Relaxed structures from a DFT study of Ruddlesden-Popper Ca3Ti2O7; (001) film at -2% biaxial strain

They can include metastable forms, forms that only their symmetry keeps from distorting, and reference structures, such as a clean host or a free molecule. Many lattices were held, and may come from another functional. Learned potentials proposed many of the starting structures, and made any amorphous part.

A crystal, started in the Ruddlesden–Popper n = 2 structure (Ca3Ti2O7), relaxed in PBEsol while clamped as a (001) film:
{"group": "Cmc2_1", "cell": {"a": 19.654, "b": 5.304, "c": 5.304}, "sites": [["Ca", "4a", 0, 0.2501, 0.5404], ["Ca", "8b", 0.1887, 0.2587, 0.4721], ["O", "4a", 0, 0.187, 0.9898], ["O", "8b", 0.0858, 0.45, 0.306], ["O", "8b", 0.1094, 0.0493, 0.7062], ["O", "8b", 0.1974, 0.3044, 0.02], ["Ti", "8b", 0.0991, 0.2499, 0.0025]]}

A crystal, started in the Ruddlesden–Popper n = 2 structure (Ca3Ti2O7), relaxed in r2SCAN+rVV10 while clamped as a (001) film:
{"group": "Cmc2_1", "cell": {"a": 19.77, "b": 5.299, "c": 5.299}, "sites": [["Ca", "4a", 0, 0.2502, 0.5372], ["Ca", "8b", 0.1888, 0.2579, 0.4764], ["O", "4a", 0, 0.1918, 0.9913], ["O", "8b", 0.0867, 0.4497, 0.3058], ["O", "8b", 0.1081, 0.0501, 0.7052], ["O", "8b", 0.1972, 0.2986, 0.0169], ["Ti", "8b", 0.0989, 0.2494, 0.0035]]}

A crystal, started in the Ruddlesden–Popper n = 2 structure (Ca3Ti2O7), relaxed in LDA while clamped as a (001) film:
{"group": "Cmc2_1", "cell": {"a": 19.477, "b": 5.248, "c": 5.248}, "sites": [["Ca", "4a", 0, 0.2507, 0.5427], ["Ca", "8b", 0.1889, 0.2584, 0.4713], ["O", "4a", 0, 0.1856, 0.9895], ["O", "8b", 0.0855, 0.4483, 0.3075], ["O", "8b", 0.1095, 0.0514, 0.7039], ["O", "8b", 0.1976, 0.3049, 0.0199], ["Ti", "8b", 0.099, 0.2497, 0.0032]]}
